Relaxed surfaces of HfZr2N (C2221)

Miller indices refer to the conventional cell with roughly a = 5.6 Å, b = 9.7 Å, c = 5.2 Å. A slab's termination, or an adsorbate's site, needn't be the most stable one. Unless it was free, the lattice is the bulk crystal's, which may come from another functional.

A (131) slab (10 Hf, 10 N and 20 Zr atoms), relaxed in r2SCAN+rVV10 with the first 16 atoms held:
40
Lattice="7.6636 0 0 1.4921 7.555 0 0 0 26.3504" pbc="T T F"
Hf 4.847 6.271 10.938
Zr 1.311 1.123 11.044
Zr 6.995 3.63 10.957
N 2.639 6.422 11.182
Zr 8.061 6.684 11.338
Hf 4.529 1.54 11.446
Zr 2.384 4.184 11.43
N 0.86 2.849 12.436
Hf 6.929 1.636 13.407
Zr 2.906 6.55 13.425
Zr 4.885 4.043 13.512
N 4.721 1.787 13.65
Zr 2.48 2.049 13.806
Hf 8.103 4.46 13.914
Zr 5.958 7.103 13.899
N 4.435 5.768 14.904
N 6.78 3.516 8.531
N 2.689 4.462 8.455
Zr 3.462 0.652 8.567
Hf 1.224 3.123 8.587
Zr 6.929 5.745 8.678
Zr 4.576 3.72 8.923
Zr 6.43 1.278 8.981
Hf 2.431 6.385 9.001
N 6.462 7.477 9.979
Zr 4.955 1.927 15.882
Hf 2.854 4.547 15.903
Zr 8.452 6.96 15.974
N 8.301 4.703 16.127
Zr 6.024 4.955 16.334
Hf 4.012 7.386 16.346
Zr 8.046 2.462 16.364
N 6.49 1.118 17.361
Zr 2.928 2.241 18.344
Zr 8.487 4.842 18.314
Hf 6.354 7.48 18.291
N 2.677 0.039 18.702
Zr 0.449 0.319 18.656
Hf 5.998 2.736 18.685
Zr 3.942 5.403 18.73

A (201) slab (10 Hf, 10 N and 20 Zr atoms), relaxed in r2SCAN+rVV10 with the first 16 atoms held:
40
Lattice="7.6636 0 0 1.5671 7.5016 0 0 0 26.4221" pbc="T T F"
Zr 4.562 1.555 10.995
Zr 2.459 4.15 10.992
Hf 8.178 6.646 11.118
N 6.803 1.36 11.229
Hf 1.347 1.095 11.339
Zr 7.07 3.594 11.462
Zr 4.96 6.183 11.465
N 8.599 4.929 12.471
Zr 6.548 1.246 13.478
Zr 2.555 6.152 13.48
Hf 4.604 3.742 13.604
N 4.796 5.957 13.714
Hf 7.004 5.692 13.824
Zr 3.496 0.689 13.948
Zr 1.386 3.278 13.951
N 5.025 2.024 14.957
N 6.692 3.358 8.482
N 2.692 4.233 8.553
Zr 8.205 4.666 8.577
Zr 6.007 7.131 8.597
Hf 2.484 2.062 8.736
Hf 4.834 4.059 8.948
Zr 6.982 1.403 8.992
Zr 3.039 6.489 8.996
N 2.928 0.338 10.002
Zr 6.634 3.256 15.987
Zr 4.57 5.831 15.958
Hf 1.05 0.844 16.075
N 1.224 3.055 16.205
Zr 5.474 0.36 16.392
Hf 3.46 2.797 16.373
Zr 1.504 5.29 16.429
N 3.044 6.641 17.427
Zr 3.123 0.318 18.416
Zr 0.997 2.949 18.401
Hf 6.64 5.512 18.422
Hf 9.106 7.403 18.7
N 5.372 0.14 18.805
Zr 5.596 2.36 18.805
Zr 3.535 4.981 18.793

A (110) slab (6 Hf, 6 N and 12 Zr atoms), relaxed in r2SCAN+rVV10 with the first 8 atoms held:
24
Lattice="5.2337 0 0 0 5.5981 0 0 0 28.002" pbc="T T F"
Zr 2.62 1.933 12.382
Zr 0.003 3.665 12.377
N 1.308 2.793 14.012
Zr 5.231 0.951 14.063
Hf 2.617 4.592 14.1
Hf 0 3.753 15.536
Zr 2.614 1.797 15.574
N 3.925 5.553 15.625
Zr 0.054 1.142 7.597
Zr 2.555 4.531 7.604
N 1.312 0.045 8.994
Hf 2.667 1.86 9.21
Zr 5.181 3.786 9.186
Hf 0.042 1.022 10.639
Zr 2.575 4.635 10.675
N 3.925 2.8 10.783
Zr 0.018 0.795 17.226
Zr 2.611 4.702 17.245
Hf 2.522 1.749 18.895
Zr 0.058 3.71 18.893
N 1.306 5.547 19.021
Hf 5.119 1.024 20.336
N 3.894 2.679 20.26
Zr 2.704 4.404 20.383

A (132) slab (12 Hf, 12 N and 24 Zr atoms), relaxed in r2SCAN+rVV10 with the first 16 atoms held:
48
Lattice="7.6636 0 0 0.075 9.755 0 0 0 25.2862" pbc="T T F"
Zr 3.272 9.749 11.323
Hf 3.135 3.152 11.408
Zr 3.177 6.556 11.397
N 0.935 6.503 11.697
N 4.796 8.116 11.682
Zr 6.353 3.185 11.986
Hf 6.391 6.59 11.971
Zr 6.325 9.748 12.052
Zr 1.19 4.857 13.235
Zr 1.095 1.665 13.308
Hf 1.127 8.015 13.32
N 6.517 1.612 13.609
N 2.714 3.225 13.593
Hf 4.309 1.698 13.882
Zr 4.346 8.049 13.897
Zr 4.242 4.856 13.963
Zr 7.126 6.626 7.63
N 1.311 8.127 7.749
Zr 7.42 9.669 7.7
Hf 7.216 3.234 7.783
N 5.019 6.541 8.061
Hf 2.867 6.659 8.151
Zr 2.654 0.045 8.26
Zr 2.7 3.193 8.263
Zr 5.226 4.874 9.426
Zr 5.179 1.682 9.482
Hf 5.239 8.149 9.491
N 2.93 1.629 9.772
N 6.808 3.261 9.818
Hf 0.706 1.681 10.068
Zr 0.734 4.898 10.076
Zr 0.78 8.038 10.086
Hf 6.692 3.093 15.217
Zr 6.797 6.48 15.226
Zr 6.799 9.725 15.205
N 4.529 6.474 15.547
N 0.711 8.09 15.456
Zr 2.248 3.268 15.817
Hf 2.311 6.552 15.792
Zr 2.285 9.705 15.856
Zr 4.799 4.861 17.034
Hf 4.801 8.026 16.981
N 2.386 1.594 17.238
Zr 4.584 1.713 17.174
N 6.223 3.193 17.532
Zr 0.285 8.093 17.546
Hf 0.315 1.708 17.593
Zr 0.088 4.745 17.59

A (131) slab (10 Hf, 10 N and 20 Zr atoms), relaxed in r2SCAN+rVV10 with the first 16 atoms held:
40
Lattice="7.6636 0 0 1.4921 7.555 0 0 0 26.3703" pbc="T T F"
N 6.517 1.133 11.466
Hf 6.414 7.475 12.436
Zr 2.878 2.327 12.542
Zr 8.562 4.834 12.455
N 2.714 0.071 12.68
Zr 0.473 0.333 12.835
Hf 6.096 2.744 12.944
Zr 3.951 5.388 12.928
N 2.427 4.053 13.934
Zr 2.981 0.199 14.923
Hf 0.832 2.84 14.904
Zr 6.452 5.247 15.01
N 6.288 2.991 15.148
Zr 4.047 3.253 15.303
Zr 6.033 0.752 15.396
Hf 2.007 5.664 15.412
N 4.793 1.832 7.621
Zr 2.934 6.622 7.638
Hf 6.937 1.654 7.653
Zr 4.907 4.062 7.677
Zr 2.563 1.969 8.003
Zr 5.968 7.162 8.023
Hf 8.121 4.528 8.071
N 4.461 5.795 8.994
Zr 4.975 1.926 10.023
Hf 2.86 4.571 9.972
Zr 8.478 6.996 10.011
N 8.308 4.703 10.203
Zr 8.056 2.455 10.441
Zr 6.056 4.977 10.361
Hf 4.019 7.41 10.478
N 5.994 6.954 16.389
Hf 4.373 5.807 17.336
Zr 0.873 0.545 17.417
Zr 6.367 3.159 17.397
Hf 4.082 1.011 17.728
Zr 7.612 6.154 17.674
Zr 2.113 3.704 17.833
N 2.183 5.894 17.792
N 0.527 2.5 18.031

A (221) slab (10 Hf, 10 N and 20 Zr atoms), relaxed in r2SCAN+rVV10 with the first 15 atoms held:
40
Lattice="5.5981 0 0 2.7477 11.5479 0 0 0 25.6365" pbc="T T F"
Hf 6.501 10.509 10.851
Hf 7.34 7.531 11.047
Zr 6.413 4.434 11.505
Zr 1.797 1.347 11.921
Zr 3.698 9.884 12.186
N 5.553 2.557 12.429
Zr 4.681 6.807 12.606
N 5.541 11.051 12.785
Hf 3.753 3.705 13.062
Hf 4.592 0.727 13.258
Zr 6.413 9.178 13.716
Zr 1.797 6.091 14.131
Zr 0.951 3.08 14.396
N 5.553 7.301 14.639
Zr 1.933 0.003 14.817
Zr 4.357 3.46 7.646
Zr 3.714 0.441 8.021
N 2.552 4.4 8.166
N 5.45 1.63 8.296
Zr 7.34 8.916 8.328
Hf 6.585 5.702 8.684
Hf 1.693 2.632 8.892
Zr 3.46 11.284 9.271
Zr 4.617 8.185 9.712
Zr 3.704 5.147 10.025
N 2.737 9.373 10.192
Zr 4.632 2.076 10.469
N 5.534 6.302 10.529
N 2.825 4.238 15.066
Hf 3.728 8.427 15.182
Hf 4.621 5.481 15.472
Zr 3.628 2.347 15.97
Zr 7.397 10.849 16.423
Zr 6.466 7.876 16.625
Zr 1.782 4.811 16.921
N 2.786 0.439 16.97
Hf 1.065 1.577 17.236
N 2.768 8.93 17.22
Hf 4.498 10.145 17.55
Zr 3.718 7.134 17.926

A (101) slab (12 Hf, 12 N and 24 Zr atoms), relaxed in r2SCAN+rVV10:
48
Lattice="7.701 0 0 0 9.6665 0 0 0 25.3878" pbc="T T F"
Zr 1.227 6.516 7.663
Hf 1.549 9.565 7.744
Zr 1.313 3.209 7.77
N 3.039 8.076 7.784
N 6.842 6.396 8.067
Zr 4.66 6.558 8.131
Zr 4.432 3.168 8.317
Hf 4.461 0.007 8.375
Zr 6.96 1.678 9.493
Hf 7.033 4.817 9.456
Zr 6.996 8.081 9.504
N 4.704 1.592 9.812
N 0.876 3.232 9.875
Zr 2.443 1.623 10.128
Hf 2.416 4.828 10.149
Zr 2.497 7.949 10.119
Hf 5.031 0.021 11.377
Zr 4.904 3.158 11.442
Zr 4.923 6.507 11.41
N 2.681 6.416 11.717
N 6.521 8.078 11.727
Zr 0.412 3.172 12.042
Zr 0.429 6.515 12.021
Hf 0.318 0.008 12.146
Hf 2.945 4.842 13.241
Zr 2.851 8.005 13.346
Zr 2.834 1.682 13.367
N 0.582 1.583 13.671
N 4.443 3.244 13.661
Zr 6.061 7.991 13.946
Zr 6.041 1.674 13.978
Hf 5.933 4.855 14.011
Hf 0.847 9.661 15.239
Zr 0.766 3.116 15.268
Zr 0.821 6.456 15.26
N 2.388 8.065 15.513
N 6.26 6.425 15.576
Zr 3.969 3.248 15.884
Zr 4.004 6.511 15.895
Hf 3.932 9.65 15.932
Hf 6.504 4.84 17.013
Zr 6.533 8.001 17.071
N 4.123 1.563 17.321
Zr 6.304 1.724 17.257
N 0.224 3.243 17.604
Hf 1.715 4.732 17.644
Zr 1.951 8.042 17.618
Zr 2.036 1.683 17.725

A (001) slab (12 Hf, 12 N and 24 Zr atoms), relaxed in r2SCAN+rVV10:
48
Lattice="5.6492 0 0 0 9.6665 0 0 0 30.701" pbc="T T F"
N 0.029 3.237 7.893
Zr 0.978 1.627 8.728
Zr 3.843 3.157 8.796
Hf 0.846 4.847 8.808
Zr 0.84 7.989 8.797
Zr 3.806 6.45 8.944
Hf 3.767 0.024 8.97
N 2.812 1.584 10.121
N 0.015 6.439 10.162
Zr 4.694 1.677 11.422
Zr 1.855 3.155 11.397
Hf 4.818 4.834 11.422
Zr 1.868 6.508 11.392
Zr 4.684 8.014 11.437
Hf 1.973 9.659 11.419
N 0.003 3.244 12.729
N 2.832 8.077 12.738
Zr 0.973 1.671 14.044
Zr 3.796 3.177 14.044
Hf 0.837 4.836 14.044
Zr 0.979 7.997 14.048
Hf 3.653 0.007 14.059
Zr 3.795 6.511 14.064
N 2.819 1.604 15.348
N 0.006 6.438 15.353
Zr 4.679 1.678 16.637
Hf 4.821 4.84 16.642
Hf 1.987 0.003 16.657
Zr 1.845 3.163 16.653
Zr 1.851 6.504 16.657
Zr 4.678 8.011 16.657
N 5.642 3.244 17.963
N 2.822 8.077 17.972
Hf 3.656 0.001 19.279
Zr 0.956 1.675 19.309
Zr 3.789 3.181 19.264
Hf 0.852 4.826 19.282
Zr 3.78 6.51 19.279
Zr 0.97 7.988 19.304
N 2.81 1.606 20.539
N 0.013 6.417 20.58
Hf 4.707 4.858 21.731
Zr 4.667 1.617 21.757
Hf 1.979 0.014 21.894
Zr 1.985 3.156 21.904
Zr 4.631 7.99 21.905
Zr 1.847 6.46 21.973
N 2.796 8.07 22.809

A (133) slab (14 Hf, 14 N and 28 Zr atoms), relaxed in r2SCAN+rVV10 with the first 17 atoms held:
56
Lattice="9.7553 0 0 4.7893 9.8942 0 0 0 25.2673" pbc="T T F"
N 1.603 1.693 11.189
Zr 9.714 3.109 11.845
Hf 3.117 3.213 11.783
Zr 6.521 3.199 11.796
N 3.186 5.433 11.942
Zr 9.678 7.774 12.021
Hf 6.521 7.672 12.088
Zr 12.872 7.69 12.08
N 11.299 9.212 12.67
Zr 4.866 0.733 13.326
Zr 1.673 0.823 13.276
Hf 8.024 0.838 13.264
N 8.094 3.058 13.422
Zr 4.83 5.398 13.502
Zr 8.023 5.314 13.561
Hf 11.428 5.297 13.568
N 6.451 6.836 14.15
Zr 3.101 5.022 7.712
N 3.144 3.021 7.834
Zr 9.751 5.081 7.83
Hf 6.507 4.922 7.866
N 11.274 6.653 8.14
Hf 12.778 8.048 8.85
Zr 6.504 7.863 8.912
Zr 9.61 7.881 8.934
Zr 7.994 2.413 9.007
Zr 4.795 2.643 8.997
N 8.082 0.237 9.142
Hf 1.621 2.617 9.145
N 6.471 4.054 9.755
Hf 8.021 5.548 10.322
Zr 4.796 5.561 10.318
Zr 11.391 5.604 10.337
Zr 9.751 0.226 10.533
N 8.04 7.809 10.467
Zr 3.186 0.187 10.626
Hf 6.507 0.17 10.629
Hf 7.954 8.346 14.738
Zr 4.811 8.299 14.769
Zr 11.286 8.336 14.758
N 3.245 0.689 14.92
Hf 6.577 2.931 15
Zr 9.749 2.953 14.994
Zr 3.218 2.997 15.052
N 11.385 4.467 15.574
Zr 9.765 5.85 16.229
Zr 6.369 5.955 16.19
N 12.957 8.217 16.209
Hf 3.11 6.113 16.286
Hf 1.688 0.664 16.382
Zr 4.858 0.678 16.44
Zr 8.012 0.435 16.543
N 6.512 1.962 17.184
Hf 8.026 3.495 17.434
Zr 4.975 3.526 17.53
Zr 11.359 3.619 17.536

A (111) slab (6 Hf, 6 N and 12 Zr atoms), relaxed in r2SCAN+rVV10 with the first 8 atoms held:
24
Lattice="5.5981 0 0 2.7477 7.154 0 0 0 25.1538" pbc="T T F"
Zr 6.549 3.06 11.068
Zr 7.395 6.005 11.747
N 2.793 3.984 11.999
Zr 3.665 1.915 12.305
N 5.553 6.998 12.603
Hf 4.592 5.002 12.826
Hf 1.006 0.741 13.56
Zr 1.933 3.832 14.086
Zr 3.723 6.423 7.762
Zr 1.675 2.205 8.246
N 2.747 0.256 8.381
Zr 6.308 5.288 8.826
N 5.5 3.174 9.023
Hf 4.57 1.144 9.218
Hf 3.696 4.063 9.905
Zr 1.922 0.029 10.574
Zr 6.57 6.874 14.647
Zr 4.683 2.724 15.411
N 5.696 0.635 15.584
Zr 3.677 5.712 15.892
N 2.806 3.662 16.24
Hf 1.923 1.657 16.32
Hf 6.69 4.607 16.934
Zr 4.734 0.486 17.46

A (312) slab (14 Hf, 14 N and 28 Zr atoms), relaxed in r2SCAN+rVV10 with the first 21 atoms held:
56
Lattice="7.6636 0 0 -0.4401 12.3512 0 0 0 25.6223" pbc="T T F"
Zr 6.129 9.45 11.044
Zr 0.974 11.541 11.092
N 0.707 9.306 11.313
Hf 2.915 9.068 11.474
Hf 0.515 7.113 11.651
N 2.943 0.7 11.812
Zr 2.459 4.643 12.029
Zr 4.96 6.729 12.083
Zr 4.562 2.102 12.554
Zr 7.07 4.193 12.602
N 6.803 1.958 12.822
Hf 1.347 1.72 12.984
Hf 6.171 12.117 13.16
N 0.935 5.704 13.322
Zr 0.452 9.646 13.539
Zr 2.953 11.732 13.593
Zr 2.555 7.105 14.064
Zr 5.063 9.196 14.112
N 4.796 6.961 14.332
Hf 7.004 6.723 14.493
Hf 4.604 4.768 14.67
Zr 0.325 1.87 7.763
Zr 5.019 1.398 8.168
N 4.307 11.542 8.21
Zr 2.068 11.768 8.182
Hf 6.463 11.503 8.591
Hf 4.117 9.448 8.704
N 6.42 3.015 8.753
Zr 0.862 9.044 9.12
Zr 6.038 6.996 9.156
Zr 0.468 4.338 9.546
Zr 2.974 6.509 9.598
N 2.684 4.292 9.758
Hf 4.907 4.069 9.939
Hf 2.523 2.07 10.042
N 4.493 8.025 10.306
Zr 6.959 1.699 10.62
Zr 4.037 11.978 10.581
N 6.593 10.733 14.855
Zr 6.547 2.288 15.052
Zr 1.341 4.352 15.066
Zr 0.592 12.088 15.574
Zr 3.42 1.827 15.666
N 2.828 11.955 15.892
Hf 4.991 11.8 15.95
Hf 2.569 9.818 16.067
N 4.989 3.357 16.297
Zr 6.998 9.398 16.51
Zr 4.716 7.246 16.554
N 2.843 7.971 16.886
Zr 6.611 4.649 17.088
Zr 1.263 6.759 17.071
Hf 3.378 4.371 17.393
Hf 0.908 2.498 17.471
N 1.2 4.586 17.513
Zr 5.433 2.001 17.908

A (121) slab (14 Hf, 14 N and 28 Zr atoms), relaxed in r2SCAN+rVV10 with the first 20 atoms held:
56
Lattice="7.701 0 0 0.5872 12.3451 0 0 0 25.0601" pbc="T T F"
N 3.255 8.021 10.783
Zr 5.21 2.089 10.97
Zr 2.788 4.081 11.077
N 5.033 4.324 11.268
Zr 7.279 4.455 11.548
Hf 4.754 6.524 11.468
Zr 6.928 9.087 12.009
Hf 1.756 7.015 12.086
N 1.183 3.042 12.286
Zr 3.725 9.455 12.473
Zr 1.303 11.448 12.58
N 3.548 11.691 12.771
Hf 2.682 1.545 12.971
Zr 5.794 11.821 13.051
Zr 4.856 4.108 13.512
Hf 7.385 2.037 13.589
N 7.399 10.409 13.789
Zr 1.653 4.477 13.976
Zr 6.932 6.469 14.084
N 1.476 6.712 14.274
Zr 4.932 11.591 7.68
Hf 7.361 9.687 7.793
N 0.924 1.925 8.101
Zr 6.412 1.619 8.155
Zr 1.765 12.082 8.212
Zr 3.186 1.954 8.515
Hf 0.857 4.036 8.562
N 6.956 5.202 8.712
Hf 5.101 4.534 9.083
Zr 2.782 6.746 9.095
N 4.795 0.646 9.308
Zr 7.275 7.081 9.519
Zr 4.855 9.137 9.606
N 7.091 9.333 9.809
Zr 1.629 9.433 10.072
Hf 6.889 11.544 10.051
Zr 0.754 1.708 10.539
Hf 3.84 11.993 10.579
Zr 3.704 6.848 14.539
Hf 1.186 8.925 14.517
Hf 5.892 9.396 15.034
Zr 3.322 11.424 15.005
N 5.348 5.414 15.283
Zr 7.809 11.811 15.537
Zr 4.947 1.507 15.555
N 7.206 1.739 15.866
Hf 6.866 3.903 15.942
Zr 1.734 1.741 16.111
Hf 3.815 4.4 16.383
Zr 1.267 6.474 16.47
N 3.428 0.451 16.662
Zr 3.451 8.843 16.846
Zr 5.78 6.832 16.919
N 5.615 9.003 17.338
Zr 7.753 9.294 17.441
Hf 5.175 11.203 17.353

A (312) slab (14 Hf, 14 N and 28 Zr atoms), relaxed in r2SCAN+rVV10 with the first 22 atoms held:
56
Lattice="7.6636 0 0 -0.4401 12.3512 0 0 0 25.3913" pbc="T T F"
N 6.517 3.046 10.681
Zr 6.033 6.988 10.898
Zr 0.871 9.074 10.952
Zr 0.473 4.447 11.423
Zr 2.981 6.538 11.471
N 2.714 4.303 11.691
Hf 4.922 4.065 11.852
Hf 2.522 2.11 12.029
N 4.51 8.049 12.19
Zr 4.026 11.991 12.408
Zr 6.967 1.726 12.462
Zr 6.129 9.45 12.933
Zr 0.974 11.541 12.98
N 0.707 9.306 13.201
Hf 2.915 9.068 13.362
Hf 0.515 7.113 13.539
N 2.943 0.7 13.7
Zr 2.459 4.643 13.917
Zr 4.96 6.729 13.972
Zr 4.562 2.102 14.442
Zr 7.07 4.193 14.49
N 6.803 1.958 14.711
Hf 0.009 11.683 7.662
Zr 1.97 9.397 8.016
Zr 4.512 11.257 8.064
Zr 4.136 6.995 8.419
N 6.289 6.574 8.491
Zr 6.582 8.906 8.494
N 2.609 5.72 8.598
Hf 0.762 6.511 8.916
Hf 6.109 4.485 9.092
N 0.408 10.393 9.241
Zr 2.895 3.916 9.482
Zr 0.401 1.944 9.552
Zr 2.041 11.819 9.924
Zr 5.025 1.55 9.978
N 4.281 11.675 10.158
Hf 6.503 11.439 10.39
Hf 4.083 9.43 10.491
Hf 1.374 1.741 14.9
Hf 6.177 12.126 15.024
N 0.956 5.723 15.186
Zr 0.445 9.608 15.427
Zr 2.967 11.665 15.456
Zr 2.601 7.097 15.937
Zr 5.172 9.244 16.019
Hf 7.024 6.715 16.28
Hf 4.554 4.85 16.384
N 4.855 7.015 16.355
N 6.678 10.72 16.778
Zr 6.641 2.231 16.896
Zr 1.424 4.429 16.883
Zr 3.448 1.912 17.322
Zr 0.614 12.096 17.344
N 2.937 12.26 17.676
Hf 4.969 11.754 17.754

A (041) slab (20 Hf, 20 N and 40 Zr atoms), relaxed in r2SCAN+rVV10:
80
Lattice="5.6492 0 0 0 23.0587 0 0 0 25.9701" pbc="T T F"
Hf 3.782 0.016 7.849
Zr 1.636 8.432 7.999
Zr 4.589 20.075 8.075
Zr 0.895 5.478 8.444
Zr 3.839 17.097 8.429
N 2.824 21.324 8.468
N 5.552 9.442 8.564
N 2.673 6.627 8.708
Hf 4.758 14.043 8.687
N 5.635 18.265 8.725
Hf 1.806 2.283 8.777
Zr 3.926 10.745 8.958
Zr 0.909 22.322 9.115
Zr 1.865 19.395 9.227
Zr 4.567 7.671 9.271
Hf 3.513 4.788 9.64
Hf 0.827 16.432 9.616
Zr 2.007 13.269 10.011
Zr 4.714 1.663 10.197
Zr 1.024 10.231 10.331
N 0.117 14.473 10.451
N 2.837 2.888 10.551
Zr 3.806 21.728 10.565
N 2.892 11.364 10.836
Hf 1.926 7.124 10.868
Hf 4.868 18.738 10.881
Zr 3.89 15.632 11.147
N 0.003 22.869 11.149
Zr 0.973 4.067 11.231
Zr 4.763 12.567 11.346
Zr 1.853 1.041 11.545
Hf 3.672 9.504 11.872
Hf 0.905 21.051 12
Zr 4.632 6.39 12.233
Zr 1.944 17.969 12.251
Zr 1.057 14.975 12.436
Zr 3.771 3.388 12.584
N 2.803 7.654 12.791
Hf 2.025 11.865 12.853
N 0.089 19.164 12.854
Hf 4.849 0.364 13.118
N 2.914 16.124 13.116
N 5.628 4.574 13.179
Zr 0.946 8.841 13.387
Zr 3.881 20.312 13.534
Zr 1.808 5.839 13.737
Zr 4.769 17.318 13.719
Hf 3.73 14.236 13.971
Hf 0.847 2.724 14.098
Zr 4.677 11.188 14.425
Zr 1.939 22.72 14.624
Zr 3.798 8.162 14.739
N 2.828 12.418 14.822
Zr 1.065 19.655 14.824
N 0.068 0.864 15.134
Hf 4.75 5.104 15.102
Hf 2.043 16.549 15.089
N 0.012 9.34 15.419
Zr 0.981 13.559 15.405
N 2.942 20.814 15.519
Zr 3.849 1.998 15.639
Zr 1.89 10.566 15.773
Zr 4.832 22.018 15.959
Hf 0.689 7.44 16.33
Hf 3.651 18.855 16.355
Zr 1.743 4.558 16.7
Zr 4.689 15.893 16.743
Zr 3.733 12.965 16.855
Zr 1.102 1.483 17.012
Hf 4.631 9.946 17.193
N 2.81 17.023 17.245
N 5.498 5.601 17.262
Hf 1.933 21.245 17.284
N 2.727 2.787 17.407
Zr 3.719 6.751 17.526
N 5.648 13.963 17.502
Zr 1.014 18.19 17.541
Zr 1.765 15.213 17.895
Zr 4.461 3.796 17.971
Hf 0.957 12.213 18.121

A (130) slab (8 Hf, 8 N and 16 Zr atoms), relaxed in r2SCAN+rVV10:
32
Lattice="5.2337 0 0 0 9.7553 0 0 0 26.173" pbc="T T F"
Zr 2.572 4.631 8.363
Zr 2.525 1.643 8.507
Hf 2.678 8.312 8.497
N 1.927 6.473 8.816
Zr 0.004 3.249 9.429
Hf 5.172 6.545 9.362
Zr 0.013 0.019 9.48
N 3.84 8.13 10.237
N 1.298 1.648 10.327
Zr 2.589 0.024 11.214
Zr 2.463 6.533 11.158
Hf 2.619 3.196 11.25
Hf 5.208 1.741 12.133
Zr 5.139 8.038 12.112
Zr 5.153 4.877 12.222
N 3.886 3.25 13.106
N 1.269 6.505 13.067
Zr 2.536 4.878 13.952
Hf 2.592 8.014 14.04
Zr 2.522 1.717 14.061
Hf 0.003 6.559 14.923
Zr 5.08 3.222 15.015
Zr 5.206 9.731 14.959
N 3.915 8.108 15.846
N 1.223 1.625 15.936
Zr 2.621 6.506 16.744
Zr 2.63 9.737 16.693
Hf 2.555 3.21 16.811
N 4.543 3.283 17.357
Hf 0.061 1.443 17.676
Zr 5.141 8.112 17.666
Zr 5.189 5.124 17.81

A (121) slab (14 Hf, 14 N and 28 Zr atoms), relaxed in r2SCAN+rVV10 with the first 21 atoms held:
56
Lattice="7.701 0 0 0.5872 12.3451 0 0 0 25.3219" pbc="T T F"
Zr 1.653 12.046 10.693
Zr 6.345 1.693 10.801
N 0.889 1.936 10.991
Hf 0.61 4.136 11.191
Zr 3.135 2.067 11.271
Zr 2.784 6.699 11.733
Hf 5.313 4.627 11.809
N 4.74 0.654 12.009
Zr 7.282 7.067 12.197
Zr 4.86 9.06 12.304
N 7.105 9.303 12.494
Hf 6.826 11.503 12.694
Zr 1.65 9.433 12.774
Zr 0.712 1.72 13.236
Hf 3.828 11.994 13.313
N 3.255 8.021 13.512
Zr 5.21 2.089 13.7
Zr 2.788 4.081 13.807
N 5.033 4.324 13.997
Hf 4.754 6.524 14.197
Zr 7.279 4.455 14.277
Zr 5.272 9.747 7.918
Zr 2.838 11.586 7.936
N 5.057 11.866 7.883
Hf 4.4 1.643 8.3
Zr 7.316 11.918 8.364
N 2.829 2.857 8.467
Hf 0.977 2.131 8.802
Zr 6.342 4.303 8.849
N 1.22 10.554 8.988
Zr 3.14 4.733 9.286
Zr 0.668 6.673 9.348
N 2.857 6.958 9.387
Hf 2.747 9.12 9.662
Zr 5.115 7.03 9.798
Hf 7.397 9.557 10.276
Zr 4.893 11.655 10.291
N 6.789 5.658 10.505
Zr 6.91 8.998 14.692
Hf 1.74 6.992 14.761
N 1.194 3.029 15.026
Zr 3.691 9.418 15.222
Zr 1.261 11.463 15.391
N 3.584 11.696 15.49
Hf 2.724 1.557 15.649
Zr 5.832 11.76 15.777
Hf 7.421 2.014 16.171
Zr 4.848 4.033 16.184
N 7.379 10.332 16.536
Zr 1.653 4.485 16.65
Zr 6.983 6.525 16.757
N 1.489 6.66 17.107
Zr 3.695 6.852 17.146
Hf 1.193 8.842 17.089
Hf 5.842 9.311 17.568
Zr 3.383 11.344 17.556
